Relaxed surfaces of Ta2O5 (Pnma)

Miller indices refer to the conventional cell with roughly a = 5.5 Å, b = 12.7 Å, c = 5.0 Å. A slab's termination, or an adsorbate's site, needn't be the most stable one. Unless it was free, the lattice is the bulk crystal's, which may come from another functional.

A (010) slab with H2O added as an adsorbate (2 H, 41 O and 16 Ta atoms), relaxed in r2SCAN with the first 16 atoms held:
59
Lattice="4.8702 5.5279 0 -4.8702 5.5279 0 0 0 26.3299" pbc="T T F"
O 1.111 2.043 6.2
O -3.56 4.806 6.202
O 1.309 4.807 6.199
O 1.113 7.571 6.201
Ta 0.125 0.57 7.002
O -1.314 1.867 7.02
Ta -2.573 3.333 7.002
Ta 2.296 3.334 6.999
O -1.134 4.63 7.018
O 3.735 4.631 7.015
Ta 0.124 6.098 7
O -1.314 7.394 7.012
O 1.73 3.401 8.802
O -4.177 6.165 8.804
O 0.691 6.165 8.803
O 1.728 8.929 8.805
O -0.969 2.462 10.2
O -1.486 5.236 10.156
O 3.354 5.252 10.153
O -0.953 8.012 10.158
Ta 2.434 3.713 10.55
Ta -0.007 6.475 10.535
Ta -0.017 0.931 10.558
Ta -2.488 3.735 10.557
O 1.554 1.931 11.35
O -3.997 4.697 11.329
O 0.86 4.68 11.358
O 1.541 7.439 11.35
O -1.575 3.605 12.478
O -0.889 6.363 12.456
O 3.968 6.356 12.504
O -1.586 9.147 12.488
Ta -0.01 4.547 13.23
Ta -2.439 7.322 13.21
Ta 2.376 7.356 13.266
Ta -0.09 10.153 13.438
O -3.398 5.82 13.648
O 0.93 3.041 13.681
O 1.455 5.813 13.676
O 0.933 8.596 13.666
O -1.76 2.099 15.026
O -0.745 4.93 14.991
O -1.681 7.658 14.962
O 4.226 4.881 15.157
O 1.347 3.802 16.577
Ta -0.117 4.971 16.734
O -3.813 6.587 16.652
Ta -2.395 7.801 16.669
O 1.328 9.224 16.667
Ta 2.523 7.757 16.789
O 0.943 6.543 16.887
Ta -0.079 10.486 17.19
O -1.091 3.512 17.563
O 3.439 6.263 17.633
O -1.17 8.932 17.628
O -1.524 6.159 17.726
H -2.241 5.628 18.131
O -4.008 5.071 18.902
H -4.35 5.674 19.568

A (010) slab with H2O added as an adsorbate (2 H, 41 O and 16 Ta atoms), relaxed in r2SCAN with the first 16 atoms held:
59
Lattice="4.8702 5.5279 0 -4.8702 5.5279 0 0 0 26.3299" pbc="T T F"
O 1.111 2.043 6.2
O -3.56 4.806 6.202
O 1.309 4.807 6.199
O 1.113 7.571 6.201
Ta 0.125 0.57 7.002
O -1.314 1.867 7.02
Ta -2.573 3.333 7.002
Ta 2.296 3.334 6.999
O -1.134 4.63 7.018
O 3.735 4.631 7.015
Ta 0.124 6.098 7
O -1.314 7.394 7.012
O 1.73 3.401 8.802
O -4.177 6.165 8.804
O 0.691 6.165 8.803
O 1.728 8.929 8.805
O -0.961 2.474 10.18
O -1.489 5.237 10.17
O 3.366 5.247 10.156
O -0.959 8.002 10.167
Ta 2.418 3.721 10.55
Ta 0.002 6.48 10.548
Ta -0.007 0.946 10.55
Ta -2.466 3.723 10.554
O 1.55 1.927 11.35
O -4.005 4.689 11.34
O 0.866 4.684 11.365
O 1.552 7.446 11.353
O -1.567 3.61 12.49
O -0.882 6.366 12.475
O 3.982 6.366 12.479
O -1.573 9.139 12.465
Ta -2.439 7.331 13.242
Ta -0.015 4.572 13.284
Ta 2.427 7.345 13.28
Ta -0.042 10.112 13.317
O -3.39 5.813 13.644
O 0.939 3.053 13.673
O 1.472 5.819 13.669
O 0.946 8.585 13.657
O -1.749 2.089 15.04
O 4.156 4.885 15.039
O -1.7 7.689 14.973
O -0.677 4.905 15.063
O -3.811 6.526 16.498
O 1.325 9.195 16.604
Ta -2.353 7.751 16.732
Ta 2.539 7.719 16.826
O 1.253 3.697 16.869
Ta -0.175 4.977 16.871
Ta -0.086 10.498 16.872
O 1.035 6.474 16.973
O -1.117 8.993 17.542
O -1.518 6.223 17.649
O 3.557 6.267 17.634
O -1.203 3.513 17.677
H -2.909 5.374 18.559
O -3.825 5.12 18.836
H -4.175 5.849 19.36

A (010) slab with NH3 added as an adsorbate (3 H, 1 N, 40 O and 16 Ta atoms), relaxed in r2SCAN with the first 16 atoms held:
60
Lattice="4.8702 5.5279 0 -4.8702 5.5279 0 0 0 26.3299" pbc="T T F"
O 1.111 2.043 6.2
O -3.56 4.806 6.202
O 1.309 4.807 6.199
O 1.113 7.571 6.201
Ta 0.125 0.57 7.002
O -1.314 1.867 7.02
Ta -2.573 3.333 7.002
Ta 2.296 3.334 6.999
O -1.134 4.63 7.018
O 3.735 4.631 7.015
Ta 0.124 6.098 7
O -1.314 7.394 7.012
O 1.73 3.401 8.802
O -4.177 6.165 8.804
O 0.691 6.165 8.803
O 1.728 8.929 8.805
O -0.958 8.005 10.146
O -0.94 2.477 10.164
O -1.482 5.223 10.202
O 3.376 5.244 10.167
Ta 2.438 3.702 10.533
Ta -0.006 0.945 10.556
Ta -2.442 3.694 10.561
Ta 0.038 6.5 10.553
O 0.876 4.673 11.333
O 1.542 7.457 11.328
O 1.564 1.917 11.358
O -4.003 4.689 11.362
O -1.55 3.581 12.498
O -0.873 6.375 12.471
O 4.01 6.377 12.505
O -1.556 9.129 12.473
Ta 0.051 4.587 13.22
Ta -2.432 7.315 13.242
Ta -0.009 10.094 13.245
Ta 2.517 7.389 13.447
O 0.966 3.052 13.664
O -3.373 5.805 13.671
O 1.486 5.831 13.655
O 0.955 8.584 13.665
O -0.752 4.843 14.965
O 4.187 4.886 15.028
O -1.759 7.64 15.029
O -1.793 2.111 15.169
O 1.399 6.018 16.463
Ta -0.042 4.861 16.676
O 1.032 3.29 16.818
Ta -2.307 7.592 16.806
Ta -0.123 10.364 16.806
O -3.538 6.111 16.909
O 1.149 8.948 16.859
Ta 2.417 7.479 17.197
O -1.023 6.313 17.529
O -1.35 9.077 17.601
O 3.793 6.291 17.726
O -1.294 3.698 17.826
H -1.951 4.276 18.235
N 1.613 7.358 19.006
H 0.697 7.715 19.239
H 1.961 6.75 19.733

A (010) slab with NH3 added as an adsorbate (3 H, 1 N, 40 O and 16 Ta atoms), relaxed in r2SCAN with the first 16 atoms held:
60
Lattice="4.8702 5.5279 0 -4.8702 5.5279 0 0 0 26.3299" pbc="T T F"
O 1.111 2.043 6.2
O -3.56 4.806 6.202
O 1.309 4.807 6.199
O 1.113 7.571 6.201
Ta 0.125 0.57 7.002
O -1.314 1.867 7.02
Ta -2.573 3.333 7.002
Ta 2.296 3.334 6.999
O -1.134 4.63 7.018
O 3.735 4.631 7.015
Ta 0.124 6.098 7
O -1.314 7.394 7.012
O 1.73 3.401 8.802
O -4.177 6.165 8.804
O 0.691 6.165 8.803
O 1.728 8.929 8.805
O -0.948 2.482 10.16
O -1.488 5.237 10.183
O 3.378 5.242 10.166
O -0.958 8.005 10.163
Ta 2.423 3.714 10.544
Ta 0 0.955 10.551
Ta -2.446 3.71 10.553
Ta 0.019 6.491 10.553
O 0.871 4.682 11.348
O 1.551 7.455 11.346
O 1.556 1.922 11.362
O -4.002 4.692 11.356
O -1.56 3.599 12.479
O -0.881 6.375 12.479
O 3.993 6.377 12.475
O -1.564 9.133 12.475
Ta 0.003 4.579 13.262
Ta -2.431 7.333 13.273
Ta 2.466 7.355 13.336
Ta -0.014 10.1 13.254
O 0.953 3.055 13.67
O -3.388 5.819 13.672
O 1.476 5.823 13.661
O 0.945 8.585 13.658
O -0.73 4.869 15.005
O 4.138 4.921 14.998
O -1.747 7.659 15.041
O -1.746 2.12 15.061
O 1.144 6.385 16.632
O 1.332 9.248 16.654
Ta -0.115 4.956 16.776
Ta -2.282 7.728 16.838
Ta -0.124 10.508 16.773
O 1.352 3.673 16.871
O -3.704 6.431 16.864
Ta 2.526 7.74 16.927
O -1.099 3.504 17.637
O 3.562 6.228 17.63
O -1.029 9.002 17.646
O -1.233 6.273 17.655
H 0.5 7.914 18.787
N 1.494 7.777 18.98
H 1.621 6.91 19.488
H 1.827 8.543 19.554

A (010) slab (40 O and 16 Ta atoms), relaxed in r2SCAN with the first 16 atoms held:
56
Lattice="4.8702 5.5279 0 -4.8702 5.5279 0 0 0 26.3299" pbc="T T F"
O 1.111 2.043 6.2
O -3.56 4.806 6.202
O 1.309 4.807 6.199
O 1.113 7.571 6.201
Ta 0.125 0.57 7.002
O -1.314 1.867 7.02
Ta -2.573 3.333 7.002
Ta 2.296 3.334 6.999
O -1.134 4.63 7.018
O 3.735 4.631 7.015
Ta 0.124 6.098 7
O -1.314 7.394 7.012
O 1.73 3.401 8.802
O -4.177 6.165 8.804
O 0.691 6.165 8.803
O 1.728 8.929 8.805
O -0.956 2.478 10.168
O -1.494 5.242 10.168
O 3.377 5.242 10.168
O -0.956 8.006 10.168
Ta 2.417 3.718 10.549
Ta 0.003 6.482 10.55
Ta 0.004 0.955 10.55
Ta -2.454 3.718 10.55
O 1.553 1.923 11.353
O -4.003 4.687 11.354
O 0.867 4.687 11.353
O 1.553 7.451 11.353
O -1.567 3.608 12.477
O -0.882 6.372 12.477
O 3.988 6.372 12.476
O -1.567 9.136 12.476
Ta -0.018 4.577 13.279
Ta -2.431 7.341 13.28
Ta 2.439 7.341 13.279
Ta -0.018 10.104 13.279
O 0.942 3.053 13.662
O -3.391 5.817 13.662
O 1.479 5.817 13.661
O 0.942 8.581 13.662
O -1.743 2.13 15.025
O -0.705 4.894 15.026
O 4.165 4.895 15.026
O -1.744 7.658 15.027
O 1.301 3.664 16.816
Ta -0.137 4.96 16.829
O -3.748 6.428 16.816
O 1.121 6.428 16.813
Ta -2.309 7.725 16.83
Ta 2.559 7.725 16.828
O 1.301 9.192 16.812
Ta -0.137 10.49 16.829
O -1.125 3.487 17.629
O -1.322 6.251 17.63
O 3.547 6.251 17.629
O -1.124 9.015 17.63
